Relaxed point defects in AlGeSe (R-3m)

Each is one defect in a periodic cell, named by the atoms that it adds and removes. Nearby atoms may have rearranged, and its site needn't be the most stable one. Unless it was free, the lattice is the bulk crystal's, which may come from another functional.

One Se vacancy (Al28Ge28Se27), relaxed in r2SCAN+rVV10:
83
Lattice="7.7198 6.6855 0 -9.6497 3.3428 0 -3.8599 -2.2285 22.6339" pbc="T T T"
Ge -9.65 3.343 1.207
Ge -5.789 3.341 1.211
Ge -1.928 3.343 1.206
Ge 1.93 3.343 1.209
Ge -3.86 6.687 1.211
Ge 0 6.686 1.203
Ge 3.86 6.687 1.204
Ge -1.93 1.115 2.091
Ge -7.72 4.457 2.092
Ge -3.858 4.457 2.093
Ge 0 4.459 2.093
Ge 3.859 4.459 2.093
Ge -1.928 7.8 2.093
Ge 1.93 7.797 2.093
Al -1.931 1.115 4.538
Al -7.719 4.458 4.539
Al -3.859 4.457 4.54
Al 0.002 4.459 4.54
Al 3.859 4.459 4.54
Al -1.928 7.799 4.539
Al 1.929 7.797 4.54
Se -7.718 2.229 5.612
Se -3.862 2.228 5.613
Se 0 2.229 5.611
Se -5.789 5.574 5.612
Se -1.928 5.571 5.614
Se 1.93 5.571 5.621
Se 5.791 5.571 5.611
Se -1.949 1.123 8.948
Se -7.705 4.468 8.95
Se -5.829 1.121 9.042
Se 0.011 4.42 9.042
Se -3.861 4.456 8.971
Se 3.884 4.486 9.043
Se -1.931 7.781 8.951
Al -3.87 2.237 10.079
Al -0.002 2.163 10.069
Al -7.777 2.262 10.067
Al -5.778 5.574 10.079
Al -1.935 5.558 10.079
Al 1.928 5.57 10.113
Al 5.845 5.605 10.069
Al -0.013 1.957 12.636
Al -3.888 2.215 12.632
Al -11.345 2.358 12.637
Al -7.941 2.367 12.635
Al -5.786 5.601 12.632
Al -1.908 5.552 12.632
Al 1.929 5.569 12.656
Se -3.783 -0.017 13.685
Se -1.904 3.268 13.675
Se 1.874 3.279 13.682
Se -5.866 3.356 13.676
Se -3.81 6.746 13.675
Se -0.026 6.761 13.683
Se -11.569 2.234 17.004
Se -7.729 2.234 17.004
Se -3.864 2.23 17.003
Se 0 2.217 17.005
Se -5.786 5.574 17.003
Se -1.929 5.567 17.003
Se 1.93 5.571 17.002
Al -7.722 0 18.073
Al -3.858 0.001 18.073
Al -9.649 3.343 18.094
Al -5.793 3.346 18.074
Al -1.931 3.339 18.073
Al 1.931 3.341 18.072
Al -3.855 6.687 18.074
Ge -7.719 0.002 20.52
Ge -3.858 -0.001 20.52
Ge -9.649 3.342 20.536
Ge -5.792 3.343 20.521
Ge -1.929 3.341 20.52
Ge 1.929 3.342 20.52
Ge -3.859 6.688 20.521
Ge -9.649 1.111 21.413
Ge -5.788 1.115 21.406
Ge -1.932 1.115 21.411
Ge -7.718 4.459 21.413
Ge -3.859 4.457 21.403
Ge 0 4.458 21.405
Ge 3.86 4.456 21.407
